Relaxed structures from a DFT study of the etch step (*O)SiF3 + HF(g) + NH3(g) → *OH + NH3(g) + SiF4(g) (HF breaking the last Si-O back bond, with NH3 as the proton's relay; once the site has reacted with 2 HF) on amorphous SiO2 with 4.1 OH per nm²

They can include metastable forms and reference structures, such as a clean host or a free molecule. Learned potentials proposed many of the starting structures, and made any amorphous part.

A slab (F4H17NO59Si29), relaxed in r2SCAN+rVV10 with the first 34 atoms held:
110
Lattice="12.0481 0 0 -0.1842 12.0409 0 0 0 27.5" pbc="T T F"
H 6.495 8.504 6
H 1.397 2.37 6.221
H 5.891 4.253 6.189
H 11.44 11.547 6.235
O 0.269 11.591 6.618
O 0.771 2.226 6.933
O 8.161 3.645 7.092
H 10.633 4.226 7.212
Si 6.606 3.958 7.436
Si 6.571 8.685 7.449
Si 0.771 0.764 7.654
O 7.192 10.182 7.743
H 2.94 4.14 7.884
Si 9.444 3.98 8.027
O 5.941 2.668 8.148
O 7.549 7.546 8.092
O 5.076 8.57 8.086
O 2.237 0.405 8.21
O 6.488 5.182 8.481
O 9.145 0.083 8.704
O 11.695 0.874 8.784
O 9.067 5.368 8.81
O 3.884 10.753 8.875
O 9.703 2.679 8.951
Si 7.654 6.183 8.968
Si 7.948 10.878 9
Si 3.326 0.06 9.347
Si 10.2 1.178 9.301
Si 4.285 9.267 9.312
O 8.806 9.659 9.647
O 2.968 8.441 9.835
O 6.863 11.426 10.101
O 5.329 9.28 10.562
O 2.308 11.819 10.685
Si 2.945 4.267 9.349
O 2.962 5.865 9.493
O 4.48 1.152 9.66
Si 5.347 2.521 9.652
O 4.318 3.71 9.996
O 1.721 3.562 10.181
O 7.329 6.473 10.521
Si 2.864 7.02 10.59
O 6.569 2.675 10.704
O 10.268 1.048 10.906
Si 9.267 9.521 11.197
O 1.456 6.789 11.357
O 10.814 9.888 11.402
O 4.173 7.034 11.563
Si 1.288 3.242 11.724
Si 7.146 11.531 11.708
O 11.724 3.07 11.792
O 9.001 8.036 11.751
O 9.041 3.152 11.902
Si 7.672 7.136 11.941
Si 4.98 8.412 11.917
Si 10.373 2.209 12.038
Si 7.526 2.541 12.009
O 7.779 0.958 12.146
O 8.37 10.545 12.067
Si 2.054 0.26 12.155
O 2.028 1.886 12.255
O 0.363 11.764 12.318
O 6.43 8.025 12.508
O 1.712 4.515 12.658
Si 11.639 10.401 12.688
O 5.947 11.178 12.74
Si 1.232 6.066 12.796
O 4 9.236 12.891
O 7.978 6.037 13.07
O 0.584 9.202 13.1
O 6.779 3.059 13.346
O 2.793 11.594 13.283
O 11.756 6.109 13.357
O 10.413 1.506 13.492
O 2.05 7.039 13.827
O 10.655 10.87 13.902
H 7.254 3.632 13.979
Si 3.429 10.276 13.994
Si 1.286 8.399 14.335
H 6.59 1.434 14.425
Si 6.091 11.213 14.385
Si 10.765 0.327 14.538
Si 8.257 6.224 14.655
H 8.092 10.366 14.85
O 6.711 0.619 14.94
Si 11.299 6.508 14.885
O 9.726 6.876 14.899
O 2.362 9.458 14.921
O 7.167 10.099 14.914
O 4.645 10.747 14.94
H 7.114 8.143 15.108
O 8.095 4.721 15.226
O 0.13 0.609 15.273
O 0.097 7.863 15.305
O 7.199 7.217 15.398
H 0.365 1.505 15.523
O 9.539 0.232 15.604
O 11.612 5.281 15.875
H 8.519 4.512 16.082
H 10.93 5.078 16.55
F 8.212 2.274 16.628
Si 8.873 0.881 16.9
H 7.863 7.262 17.246
F 9.513 4.916 17.465
F 7.653 11.932 17.53
H 9.049 5.925 17.773
F 9.983 1.128 17.985
N 8.499 7.042 18.02
H 9.19 7.782 18.079
H 7.976 7.023 18.887

A slab (F4H17NO59Si29), relaxed in r2SCAN+rVV10 with the first 34 atoms held:
110
Lattice="12.0481 0 0 -0.1842 12.0409 0 0 0 27.5" pbc="T T F"
H 6.495 8.504 6
H 1.397 2.37 6.221
H 5.891 4.253 6.189
H 11.44 11.547 6.235
O 0.269 11.591 6.618
O 0.771 2.226 6.933
O 8.161 3.645 7.092
H 10.633 4.226 7.212
Si 6.606 3.958 7.436
Si 6.571 8.685 7.449
Si 0.771 0.764 7.654
O 7.192 10.182 7.743
H 2.94 4.14 7.884
Si 9.444 3.98 8.027
O 5.941 2.668 8.148
O 7.549 7.546 8.092
O 5.076 8.57 8.086
O 2.237 0.405 8.21
O 6.488 5.182 8.481
O 9.145 0.083 8.704
O 11.695 0.874 8.784
O 9.067 5.368 8.81
O 3.884 10.753 8.875
O 9.703 2.679 8.951
Si 7.654 6.183 8.968
Si 7.948 10.878 9
Si 3.326 0.06 9.347
Si 10.2 1.178 9.301
Si 4.285 9.267 9.312
O 8.806 9.659 9.647
O 2.968 8.441 9.835
O 6.863 11.426 10.101
O 5.329 9.28 10.562
O 2.308 11.819 10.685
Si 2.957 4.27 9.347
O 2.975 5.868 9.488
Si 5.348 2.517 9.648
O 4.479 1.151 9.658
O 4.328 3.712 9.997
O 1.732 3.572 10.178
O 7.343 6.463 10.527
Si 2.867 7.02 10.585
O 6.58 2.652 10.686
O 10.274 1.054 10.906
Si 9.258 9.521 11.2
O 1.45 6.793 11.338
O 10.795 9.918 11.411
O 4.17 7.032 11.565
Si 1.293 3.247 11.717
Si 7.136 11.537 11.706
O 11.726 3.096 11.759
O 9.012 8.033 11.753
O 9.039 3.165 11.882
Si 7.688 7.125 11.949
Si 4.987 8.406 11.918
Si 10.381 2.231 12.022
Si 7.534 2.533 11.99
O 7.807 0.954 12.144
O 8.33 10.516 12.075
Si 2.055 0.261 12.159
O 2.029 1.89 12.243
O 0.364 11.772 12.338
O 6.435 8.005 12.507
O 1.704 4.525 12.657
Si 11.594 10.439 12.713
O 5.924 11.22 12.732
Si 1.217 6.076 12.776
O 4.013 9.23 12.899
O 8.02 6.038 13.085
O 0.501 9.222 13.164
O 6.76 3.059 13.309
O 11.726 6.097 13.322
O 2.797 11.586 13.279
O 10.439 1.572 13.488
O 2.007 7.059 13.814
H 7.226 3.646 13.934
O 10.57 10.942 13.876
Si 3.43 10.268 13.998
H 6.529 1.468 14.401
Si 1.251 8.413 14.362
Si 6.071 11.249 14.379
H 8.078 10.333 14.521
Si 10.744 0.395 14.551
Si 8.256 6.197 14.682
O 6.641 0.667 14.938
Si 11.329 6.468 14.872
O 2.355 9.454 14.918
O 7.194 10.156 14.871
O 4.646 10.74 14.947
O 9.747 6.791 14.959
O 8.092 4.653 15.169
H 7.088 8.082 15.186
O 0.068 0.786 15.295
O 0.08 7.823 15.332
O 7.201 7.152 15.433
O 9.478 0.339 15.575
H 11.742 4.367 15.597
O 11.737 5.28 15.89
H 0.276 0.13 15.986
H 8.092 4.372 16.086
H 9.626 8.549 16.317
F 11.697 10.622 16.732
F 8.17 2.304 16.76
H 10.813 10.089 16.836
Si 8.855 0.894 16.925
H 8.735 9.801 16.883
N 9.616 9.307 16.994
F 7.641 11.908 17.509
H 9.607 8.882 17.915
F 9.966 1.094 18.013

A slab (H14O59Si28), relaxed in r2SCAN+rVV10 with the first 34 atoms held:
101
Lattice="12.0481 0 0 -0.1842 12.0409 0 0 0 27.5" pbc="T T F"
H 6.495 8.504 6
H 1.397 2.37 6.221
H 5.891 4.253 6.189
H 11.44 11.547 6.235
O 0.269 11.591 6.618
O 0.771 2.226 6.933
O 8.161 3.645 7.092
H 10.633 4.226 7.212
Si 6.606 3.958 7.436
Si 6.571 8.685 7.449
Si 0.771 0.764 7.654
O 7.192 10.182 7.743
H 2.94 4.14 7.884
Si 9.444 3.98 8.027
O 5.941 2.668 8.148
O 7.549 7.546 8.092
O 5.076 8.57 8.086
O 2.237 0.405 8.21
O 6.488 5.182 8.481
O 9.145 0.083 8.704
O 11.695 0.874 8.784
O 9.067 5.368 8.81
O 3.884 10.753 8.875
O 9.703 2.679 8.951
Si 7.654 6.183 8.968
Si 7.948 10.878 9
Si 3.326 0.06 9.347
Si 10.2 1.178 9.301
Si 4.285 9.267 9.312
O 8.806 9.659 9.647
O 2.968 8.441 9.835
O 6.863 11.426 10.101
O 5.329 9.28 10.562
O 2.308 11.819 10.685
Si 2.94 4.27 9.353
O 2.974 5.867 9.498
Si 5.344 2.52 9.648
O 4.483 1.148 9.66
O 4.309 3.701 9.999
O 1.707 3.587 10.191
O 7.346 6.467 10.527
Si 2.87 7.023 10.592
O 6.577 2.68 10.687
O 10.26 1.04 10.904
Si 9.284 9.523 11.192
O 1.457 6.793 11.353
O 10.836 9.887 11.372
O 4.17 7.043 11.575
Si 1.276 3.248 11.732
Si 7.157 11.522 11.709
O 11.717 3.051 11.81
O 9.015 8.041 11.752
O 9.042 3.139 11.915
Si 7.69 7.135 11.949
Si 4.992 8.416 11.922
Si 7.524 2.541 11.994
Si 2.052 0.276 12.149
Si 10.37 2.183 12.054
O 8.4 10.561 12.056
O 7.755 0.959 12.15
O 2.043 1.901 12.242
O 0.362 11.785 12.316
O 6.442 8.024 12.501
O 1.683 4.525 12.675
Si 11.653 10.406 12.662
Si 1.219 6.081 12.791
O 5.976 11.15 12.758
O 4.018 9.246 12.902
O 0.632 9.218 13.048
O 8.001 6.044 13.088
O 6.753 3.069 13.319
O 2.795 11.613 13.275
O 11.742 6.146 13.355
O 10.395 1.456 13.491
O 2.044 7.042 13.833
H 7.208 3.682 13.924
O 10.671 10.816 13.883
Si 3.442 10.301 13.985
Si 1.301 8.43 14.305
H 6.537 1.456 14.376
Si 6.105 11.222 14.402
Si 10.627 0.255 14.551
Si 8.238 6.267 14.682
O 6.732 0.665 14.908
Si 11.292 6.577 14.879
O 9.721 6.88 14.919
O 2.367 9.485 14.912
O 4.639 10.803 14.939
O 7.179 10.16 14.999
O 8.075 4.734 15.223
H 8.052 10.542 15.199
O 0.099 7.926 15.278
H 7.168 8.179 15.264
H 8.515 0.58 15.352
O 11.949 0.686 15.391
O 7.158 7.217 15.396
O 9.327 0.066 15.504
O 11.543 5.382 15.943
H 0.206 0.095 16.081
H 0.383 5.06 16.103
H 8.196 4.549 16.156

A slab (F4H17NO59Si29), relaxed in r2SCAN+rVV10 with the first 34 atoms held:
110
Lattice="12.0481 0 0 -0.1842 12.0409 0 0 0 27.5" pbc="T T F"
H 6.495 8.504 6
H 1.397 2.37 6.221
H 5.891 4.253 6.189
H 11.44 11.547 6.235
O 0.269 11.591 6.618
O 0.771 2.226 6.933
O 8.161 3.645 7.092
H 10.633 4.226 7.212
Si 6.606 3.958 7.436
Si 6.571 8.685 7.449
Si 0.771 0.764 7.654
O 7.192 10.182 7.743
H 2.94 4.14 7.884
Si 9.444 3.98 8.027
O 5.941 2.668 8.148
O 7.549 7.546 8.092
O 5.076 8.57 8.086
O 2.237 0.405 8.21
O 6.488 5.182 8.481
O 9.145 0.083 8.704
O 11.695 0.874 8.784
O 9.067 5.368 8.81
O 3.884 10.753 8.875
O 9.703 2.679 8.951
Si 7.654 6.183 8.968
Si 7.948 10.878 9
Si 3.326 0.06 9.347
Si 10.2 1.178 9.301
Si 4.285 9.267 9.312
O 8.806 9.659 9.647
O 2.968 8.441 9.835
O 6.863 11.426 10.101
O 5.329 9.28 10.562
O 2.308 11.819 10.685
Si 2.959 4.268 9.348
O 2.973 5.866 9.49
Si 5.35 2.516 9.649
O 4.479 1.152 9.657
O 4.332 3.713 9.997
O 1.738 3.566 10.18
O 7.338 6.462 10.526
Si 2.867 7.02 10.584
O 6.581 2.646 10.69
O 10.276 1.056 10.906
Si 9.254 9.514 11.2
O 1.448 6.796 11.338
O 10.791 9.909 11.416
O 4.169 7.032 11.564
O 11.725 3.101 11.75
Si 1.291 3.244 11.717
Si 7.134 11.538 11.705
O 9.009 8.026 11.753
O 9.04 3.163 11.885
Si 7.683 7.12 11.949
Si 4.986 8.406 11.918
Si 10.384 2.233 12.024
Si 7.537 2.529 11.993
O 7.816 0.95 12.143
O 8.319 10.504 12.079
Si 2.05 0.254 12.161
O 2.02 1.883 12.247
O 0.364 11.753 12.336
O 6.435 8.007 12.507
O 1.708 4.524 12.655
Si 11.586 10.429 12.721
O 5.916 11.23 12.726
Si 1.219 6.075 12.773
O 4.015 9.23 12.899
O 8.008 6.033 13.085
O 0.482 9.207 13.184
O 6.76 3.05 13.313
O 11.736 6.094 13.334
O 2.794 11.58 13.282
O 10.452 1.569 13.485
O 2.016 7.05 13.816
H 7.229 3.632 13.943
O 10.555 10.94 13.874
Si 3.43 10.265 14.001
H 8.028 10.242 14.333
H 6.529 1.468 14.409
Si 1.252 8.401 14.37
Si 6.07 11.25 14.373
Si 10.761 0.396 14.548
Si 8.246 6.189 14.683
O 7.204 10.152 14.832
O 6.645 0.663 14.942
Si 11.305 6.453 14.876
O 2.359 9.443 14.918
O 4.647 10.741 14.948
O 9.733 6.801 14.956
O 8.078 4.648 15.164
H 7.077 8.073 15.185
O 0.111 0.738 15.268
O 0.103 7.78 15.348
O 7.184 7.142 15.428
O 9.516 0.364 15.597
H 0.326 0.05 15.928
O 11.512 5.2 15.878
H 8.256 4.322 16.049
H 0.312 4.76 15.954
H 9.685 8.524 16.368
H 8.832 9.898 16.593
F 11.825 10.535 16.656
F 8.191 2.326 16.764
H 10.899 10.065 16.758
Si 8.884 0.923 16.939
N 9.652 9.385 16.907
F 7.67 11.934 17.519
H 9.49 9.132 17.875
F 9.985 1.13 18.037

A slab (F4H17NO59Si29), relaxed in r2SCAN+rVV10 with the first 34 atoms held:
110
Lattice="12.0481 0 0 -0.1842 12.0409 0 0 0 27.5" pbc="T T F"
H 6.495 8.504 6
H 1.397 2.37 6.221
H 5.891 4.253 6.189
H 11.44 11.547 6.235
O 0.269 11.591 6.618
O 0.771 2.226 6.933
O 8.161 3.645 7.092
H 10.633 4.226 7.212
Si 6.606 3.958 7.436
Si 6.571 8.685 7.449
Si 0.771 0.764 7.654
O 7.192 10.182 7.743
H 2.94 4.14 7.884
Si 9.444 3.98 8.027
O 5.941 2.668 8.148
O 7.549 7.546 8.092
O 5.076 8.57 8.086
O 2.237 0.405 8.21
O 6.488 5.182 8.481
O 9.145 0.083 8.704
O 11.695 0.874 8.784
O 9.067 5.368 8.81
O 3.884 10.753 8.875
O 9.703 2.679 8.951
Si 7.654 6.183 8.968
Si 7.948 10.878 9
Si 3.326 0.06 9.347
Si 10.2 1.178 9.301
Si 4.285 9.267 9.312
O 8.806 9.659 9.647
O 2.968 8.441 9.835
O 6.863 11.426 10.101
O 5.329 9.28 10.562
O 2.308 11.819 10.685
Si 2.957 4.27 9.348
O 2.976 5.868 9.488
Si 5.347 2.517 9.648
O 4.479 1.152 9.657
O 4.329 3.712 9.997
O 1.733 3.57 10.178
O 7.343 6.462 10.527
Si 2.867 7.02 10.585
O 6.579 2.65 10.687
O 10.276 1.056 10.907
Si 9.257 9.519 11.2
O 1.449 6.793 11.337
O 10.793 9.918 11.414
O 4.17 7.033 11.565
Si 1.294 3.247 11.717
Si 7.135 11.538 11.705
O 11.726 3.099 11.758
O 9.012 8.031 11.753
O 9.038 3.168 11.877
Si 7.688 7.122 11.95
Si 4.987 8.406 11.918
Si 10.38 2.236 12.02
Si 7.535 2.533 11.989
O 7.812 0.954 12.142
O 8.325 10.512 12.077
Si 2.053 0.259 12.16
O 2.027 1.888 12.244
O 0.363 11.769 12.338
O 6.436 8.005 12.507
O 1.707 4.525 12.655
Si 11.589 10.441 12.718
O 5.92 11.226 12.729
Si 1.218 6.076 12.775
O 4.017 9.231 12.899
O 8.021 6.036 13.085
O 0.489 9.224 13.18
O 6.761 3.056 13.309
O 11.727 6.092 13.32
O 2.794 11.582 13.281
O 10.434 1.582 13.489
O 2.006 7.061 13.812
H 7.229 3.642 13.936
O 10.557 10.951 13.873
Si 3.432 10.266 14
H 6.53 1.468 14.401
Si 1.248 8.412 14.37
H 8.059 10.289 14.434
Si 6.072 11.249 14.376
Si 10.741 0.403 14.548
Si 8.258 6.192 14.683
O 6.647 0.666 14.937
Si 11.329 6.457 14.871
O 2.359 9.449 14.919
O 7.198 10.153 14.853
O 4.647 10.743 14.947
O 9.749 6.788 14.958
O 8.098 4.646 15.165
H 7.087 8.073 15.197
O 0.074 0.785 15.28
O 0.084 7.808 15.339
O 7.2 7.141 15.436
O 9.485 0.352 15.584
H 11.759 4.353 15.577
H 0.309 0.104 15.94
O 11.728 5.261 15.883
H 8.106 4.361 16.081
H 9.681 8.549 16.331
F 11.819 10.563 16.637
F 8.159 2.31 16.761
H 8.821 9.864 16.784
H 10.915 10.076 16.767
Si 8.838 0.898 16.925
N 9.681 9.351 16.956
F 7.616 11.909 17.49
H 9.629 8.992 17.902
F 9.933 1.086 18.033

A slab (F4H17NO59Si29), relaxed in r2SCAN+rVV10 with the first 34 atoms held:
110
Lattice="12.0481 0 0 -0.1842 12.0409 0 0 0 27.5" pbc="T T F"
H 6.495 8.504 6
H 1.397 2.37 6.221
H 5.891 4.253 6.189
H 11.44 11.547 6.235
O 0.269 11.591 6.618
O 0.771 2.226 6.933
O 8.161 3.645 7.092
H 10.633 4.226 7.212
Si 6.606 3.958 7.436
Si 6.571 8.685 7.449
Si 0.771 0.764 7.654
O 7.192 10.182 7.743
H 2.94 4.14 7.884
Si 9.444 3.98 8.027
O 5.941 2.668 8.148
O 7.549 7.546 8.092
O 5.076 8.57 8.086
O 2.237 0.405 8.21
O 6.488 5.182 8.481
O 9.145 0.083 8.704
O 11.695 0.874 8.784
O 9.067 5.368 8.81
O 3.884 10.753 8.875
O 9.703 2.679 8.951
Si 7.654 6.183 8.968
Si 7.948 10.878 9
Si 3.326 0.06 9.347
Si 10.2 1.178 9.301
Si 4.285 9.267 9.312
O 8.806 9.659 9.647
O 2.968 8.441 9.835
O 6.863 11.426 10.101
O 5.329 9.28 10.562
O 2.308 11.819 10.685
Si 2.967 4.273 9.344
O 2.985 5.871 9.489
Si 5.349 2.514 9.646
O 4.476 1.152 9.656
O 4.335 3.713 9.998
O 1.738 3.579 10.166
O 7.333 6.466 10.529
Si 2.866 7.022 10.585
O 6.588 2.642 10.673
O 10.273 1.058 10.904
Si 9.251 9.518 11.203
O 1.446 6.796 11.335
O 10.783 9.921 11.43
O 4.163 7.038 11.574
O 11.718 3.13 11.713
Si 1.286 3.256 11.7
Si 7.135 11.525 11.718
O 9.006 8.024 11.754
O 9.034 3.163 11.884
Si 4.98 8.415 11.92
Si 10.389 2.247 12.005
Si 7.531 2.521 11.983
Si 7.682 7.123 11.952
Si 2.037 0.271 12.149
O 7.804 0.946 12.147
O 8.325 10.505 12.07
O 2.013 1.899 12.231
O 0.346 11.786 12.31
O 6.422 7.994 12.526
O 1.704 4.528 12.649
Si 11.581 10.463 12.723
Si 1.213 6.074 12.769
O 5.934 11.198 12.759
O 4.007 9.234 12.906
O 8.012 6.022 13.082
O 0.501 9.241 13.149
O 6.736 3.065 13.281
O 11.725 6.094 13.326
O 2.772 11.592 13.27
O 10.505 1.598 13.464
O 1.998 7.061 13.813
H 7.235 3.602 13.927
O 10.604 10.977 13.92
Si 3.416 10.288 13.993
Si 1.245 8.424 14.338
H 6.528 1.466 14.409
Si 6.07 11.259 14.413
Si 10.801 0.45 14.559
Si 8.303 6.106 14.67
Si 11.355 6.455 14.884
H 7.073 9.3 14.886
O 2.344 9.458 14.913
O 4.614 10.767 14.945
O 6.624 0.677 14.964
O 9.763 6.709 14.991
O 7.213 10.25 14.98
O 8.119 4.552 15.108
O 0.167 0.793 15.254
O 0.06 7.853 15.312
H 6.361 6.907 15.441
O 7.293 7.141 15.43
O 9.57 0.537 15.619
H 11.791 4.382 15.71
O 11.852 5.317 15.912
H 8.206 4.184 15.993
H 0.236 0.335 16.116
H 10.209 8.933 16.125
H 8.965 10.01 16.113
N 9.718 9.624 16.682
F 8.2 2.378 16.841
Si 9.268 1.216 17.024
H 10.567 10.568 17.061
F 11.251 11.385 17.338
H 9.299 9.153 17.475
F 10.494 1.965 17.65
F 8.648 0.196 18.033

A slab (F4H17NO59Si29), relaxed in r2SCAN+rVV10 with the first 34 atoms held:
110
Lattice="12.0481 0 0 -0.1842 12.0409 0 0 0 27.5" pbc="T T F"
H 6.495 8.504 6
H 1.397 2.37 6.221
H 5.891 4.253 6.189
H 11.44 11.547 6.235
O 0.269 11.591 6.618
O 0.771 2.226 6.933
O 8.161 3.645 7.092
H 10.633 4.226 7.212
Si 6.606 3.958 7.436
Si 6.571 8.685 7.449
Si 0.771 0.764 7.654
O 7.192 10.182 7.743
H 2.94 4.14 7.884
Si 9.444 3.98 8.027
O 5.941 2.668 8.148
O 7.549 7.546 8.092
O 5.076 8.57 8.086
O 2.237 0.405 8.21
O 6.488 5.182 8.481
O 9.145 0.083 8.704
O 11.695 0.874 8.784
O 9.067 5.368 8.81
O 3.884 10.753 8.875
O 9.703 2.679 8.951
Si 7.654 6.183 8.968
Si 7.948 10.878 9
Si 3.326 0.06 9.347
Si 10.2 1.178 9.301
Si 4.285 9.267 9.312
O 8.806 9.659 9.647
O 2.968 8.441 9.835
O 6.863 11.426 10.101
O 5.329 9.28 10.562
O 2.308 11.819 10.685
Si 2.958 4.268 9.349
O 2.971 5.866 9.49
Si 5.349 2.516 9.649
O 4.479 1.152 9.657
O 4.331 3.713 9.997
O 1.736 3.566 10.18
O 7.339 6.463 10.526
Si 2.867 7.02 10.585
O 6.581 2.65 10.689
O 10.275 1.054 10.906
Si 9.257 9.516 11.199
O 1.449 6.796 11.341
O 10.796 9.906 11.411
O 4.17 7.032 11.564
Si 1.291 3.243 11.719
Si 7.137 11.536 11.706
O 11.725 3.098 11.754
O 9.01 8.028 11.752
O 9.041 3.162 11.887
Si 7.684 7.122 11.949
Si 4.987 8.406 11.917
Si 10.384 2.23 12.025
Si 7.536 2.531 11.994
O 7.81 0.951 12.144
O 8.329 10.511 12.076
Si 2.052 0.255 12.161
O 2.022 1.883 12.248
O 0.366 11.754 12.337
O 6.435 8.008 12.507
O 1.708 4.523 12.656
Si 11.592 10.426 12.716
O 5.923 11.22 12.731
Si 1.22 6.074 12.776
O 4.013 9.229 12.898
O 8.011 6.035 13.084
O 0.491 9.205 13.175
O 6.76 3.053 13.313
O 11.737 6.095 13.337
O 2.797 11.582 13.282
O 10.451 1.561 13.484
O 2.019 7.048 13.818
H 7.228 3.637 13.942
O 10.564 10.931 13.874
Si 3.433 10.265 14
H 6.533 1.467 14.405
Si 1.256 8.401 14.367
Si 6.074 11.248 14.378
Si 10.763 0.388 14.547
H 8.068 10.3 14.455
Si 8.246 6.195 14.681
O 6.648 0.664 14.94
Si 11.306 6.46 14.878
O 2.36 9.446 14.917
O 7.201 10.155 14.86
O 4.65 10.739 14.948
O 9.733 6.807 14.955
O 8.075 4.656 15.166
H 7.084 8.084 15.179
O 0.108 0.741 15.27
O 0.103 7.79 15.345
O 7.186 7.152 15.423
O 9.513 0.345 15.592
H 0.323 0.063 15.939
O 11.513 5.213 15.887
H 0.316 4.779 15.97
H 8.255 4.332 16.051
H 9.657 8.557 16.318
F 11.799 10.557 16.689
F 8.206 2.323 16.754
H 8.799 9.869 16.781
H 10.887 10.072 16.794
Si 8.889 0.916 16.933
N 9.655 9.349 16.954
F 7.67 11.937 17.521
H 9.591 8.976 17.895
F 9.996 1.119 18.025

A slab (H14O59Si28), relaxed in r2SCAN+rVV10 with the first 34 atoms held:
101
Lattice="12.0481 0 0 -0.1842 12.0409 0 0 0 27.5" pbc="T T F"
H 6.495 8.504 6
H 1.397 2.37 6.221
H 5.891 4.253 6.189
H 11.44 11.547 6.235
O 0.269 11.591 6.618
O 0.771 2.226 6.933
O 8.161 3.645 7.092
H 10.633 4.226 7.212
Si 6.606 3.958 7.436
Si 6.571 8.685 7.449
Si 0.771 0.764 7.654
O 7.192 10.182 7.743
H 2.94 4.14 7.884
Si 9.444 3.98 8.027
O 5.941 2.668 8.148
O 7.549 7.546 8.092
O 5.076 8.57 8.086
O 2.237 0.405 8.21
O 6.488 5.182 8.481
O 9.145 0.083 8.704
O 11.695 0.874 8.784
O 9.067 5.368 8.81
O 3.884 10.753 8.875
O 9.703 2.679 8.951
Si 7.654 6.183 8.968
Si 7.948 10.878 9
Si 3.326 0.06 9.347
Si 10.2 1.178 9.301
Si 4.285 9.267 9.312
O 8.806 9.659 9.647
O 2.968 8.441 9.835
O 6.863 11.426 10.101
O 5.329 9.28 10.562
O 2.308 11.819 10.685
Si 2.941 4.27 9.353
O 2.975 5.867 9.497
Si 5.345 2.519 9.648
O 4.483 1.148 9.661
O 4.31 3.701 9.999
O 1.708 3.587 10.191
O 7.347 6.468 10.527
Si 2.871 7.023 10.592
O 6.578 2.679 10.686
O 10.26 1.04 10.904
Si 9.284 9.524 11.192
O 1.457 6.794 11.352
O 10.836 9.892 11.373
O 4.171 7.042 11.574
Si 1.277 3.248 11.731
Si 7.156 11.521 11.709
O 11.718 3.051 11.809
O 9.017 8.041 11.752
O 9.042 3.139 11.916
Si 7.692 7.135 11.949
Si 4.993 8.415 11.922
Si 7.523 2.54 11.994
Si 2.054 0.276 12.15
Si 10.37 2.183 12.053
O 8.397 10.56 12.056
O 7.755 0.958 12.152
O 2.044 1.902 12.243
O 0.364 11.787 12.321
O 6.443 8.024 12.5
O 1.682 4.525 12.675
Si 11.65 10.41 12.666
Si 1.217 6.082 12.789
O 5.974 11.15 12.758
O 4.018 9.243 12.902
O 8.004 6.044 13.087
O 0.625 9.22 13.053
O 6.751 3.065 13.319
O 2.799 11.612 13.273
O 11.74 6.147 13.352
O 10.398 1.457 13.49
O 2.042 7.043 13.832
H 7.201 3.683 13.924
O 10.663 10.823 13.882
Si 3.441 10.299 13.985
Si 1.298 8.43 14.306
H 6.536 1.457 14.373
Si 6.104 11.222 14.402
Si 10.619 0.259 14.555
Si 8.235 6.267 14.683
O 6.728 0.665 14.908
Si 11.295 6.57 14.879
O 9.723 6.864 14.928
O 2.368 9.483 14.911
O 4.639 10.799 14.939
O 7.18 10.162 14.998
O 8.055 4.735 15.225
H 8.052 10.546 15.198
O 0.098 7.922 15.281
H 7.174 8.188 15.258
H 8.504 0.58 15.352
O 11.935 0.686 15.407
O 7.161 7.226 15.392
O 9.319 0.07 15.507
O 11.559 5.373 15.938
H 0.406 5.072 16.104
H 0.098 0.174 16.189
H 8.156 4.553 16.16
